Relaxed crystal structures

KNbSe2 (P63/mmc), relaxed in PBE:
{"group": "P6_3/mmc", "cell": {"a": 3.626, "c": 16.339}, "sites": [["K", "2a", 0, 0, 0], ["Nb", "2b", 0, 0, 0.25], ["Se", "4f", "1/3", "2/3", 0.1506]]}

KLiSe (P4/nmm), relaxed in PBE:
{"group": "P4/nmm", "origin": 2, "cell": {"a": 4.522, "c": 7.303}, "sites": [["Li", "2a", 0.75, 0.25, 0], ["K", "2c", 0.25, 0.25, 0.6618], ["Se", "2c", 0.25, 0.25, 0.1916]]}

KLaSe2 (R-3m), relaxed in PBE:
{"group": "R-3m", "cell": {"a": 4.453, "c": 23.009}, "sites": [["K", "3a", 0, 0, 0], ["La", "3b", 0, 0, 0.5], ["Se", "6c", 0, 0, 0.2371]]}

KLaGeSe4 (P21), relaxed in PBE:
{"group": "P2_1", "cell": {"a": 7.009, "b": 7.171, "c": 9.218, "beta": 107.68}, "sites": [["K", "2a", 0.2526, 0.25, 0.062], ["La", "2a", 0.2312, 0.2445, 0.5535], ["Ge", "2a", 0.7795, 0.2793, 0.6784], ["Se", "2a", 0.9819, 1.0051, 0.713], ["Se", "2a", 1.0292, 0.5182, 0.7298], ["Se", "2a", 0.5812, 0.2843, 0.8436], ["Se", "2a", 0.5764, 0.3391, 0.4235]]}

K2Li3AlSe4 (C222), relaxed in PBE:
{"group": "C222", "cell": {"a": 5.962, "b": 13.809, "c": 5.958}, "sites": [["Al", "2a", 0, 0, 0], ["Li", "2b", 0, 0.5, 0], ["Li", "2c", 0.5, 0, 0.5], ["Li", "2d", 0, 0, 0.5], ["K", "4k", 0.25, 0.25, 0.7582], ["Se", "8l", 0.2339, 0.1024, 0.2346]]}

KAlSeS (I212121), relaxed in PBE:
{"group": "I2_12_12_1", "cell": {"a": 7.136, "b": 6.939, "c": 8.996}, "sites": [["Al", "4c", 0, 0.25, 0.1329], ["K", "4c", 0, 0.25, 0.6458], ["S", "4a", 0.8543, 0, 0.25], ["Se", "4b", 0.25, 0.0907, 0]]}

KAlSe2 (I4/mcm), relaxed in PBE:
{"group": "I4/mcm", "cell": {"a": 8.182, "c": 6.492}, "sites": [["K", "4a", 0, 0, 0.25], ["Al", "4b", 0, 0.5, 0.25], ["Se", "8h", 0.1573, 0.6573, 0]]}

K2HgSnSe4 (I-42m), relaxed in PBE:
{"group": "I-42m", "cell": {"a": 8.251, "c": 7.138}, "sites": [["Sn", "2a", 0, 0, 0], ["Hg", "2b", 0, 0, 0.5], ["K", "4c", 0, 0.5, 0], ["Se", "8i", 0.1702, 0.1702, 0.2308]]}

K2Be3Se4 (C222), relaxed in PBE:
{"group": "C222", "cell": {"a": 5.417, "b": 13.523, "c": 5.414}, "sites": [["Be", "2b", 0, 0.5, 0], ["Be", "2c", 0.5, 0, 0.5], ["Be", "2d", 0, 0, 0.5], ["K", "4k", 0.25, 0.25, 0.7485], ["Se", "8l", 0.257, 0.0932, 0.2568]]}

KAlSeS (Cc), relaxed in PBE:
{"group": "Cc", "cell": {"a": 10.083, "b": 9.842, "c": 6.596, "beta": 137.19}, "sites": [["Al", "4a", 0, 0.8806, 0], ["K", "4a", 0.531, 0.8672, 0.0311], ["S", "4a", 0.9223, 0.927, 0.2407], ["Se", "4a", 0.3269, 0.8308, 0.2476]]}

KAlSeS (Pna21), relaxed in PBE:
{"group": "Pna2_1", "cell": {"a": 6.74, "b": 10.259, "c": 6.529}, "sites": [["Al", "4a", 0.042, 0.118, 0], ["K", "4a", 0.4965, 0.127, 0.4341], ["S", "4a", 0.0148, 0.0758, 0.3425], ["Se", "4a", 0.3817, 0.1777, 0.9186]]}

KAlS2 (C2/c), relaxed in PBE:
{"group": "C2/c", "cell": {"a": 8.112, "b": 10.929, "c": 5.868, "beta": 120}, "sites": [["K", "4e", 0, 0.3607, 0.25], ["Al", "4e", 0, 0.9936, 0.25], ["S", "8f", 0.1817, 0.1074, 0.1346]]}
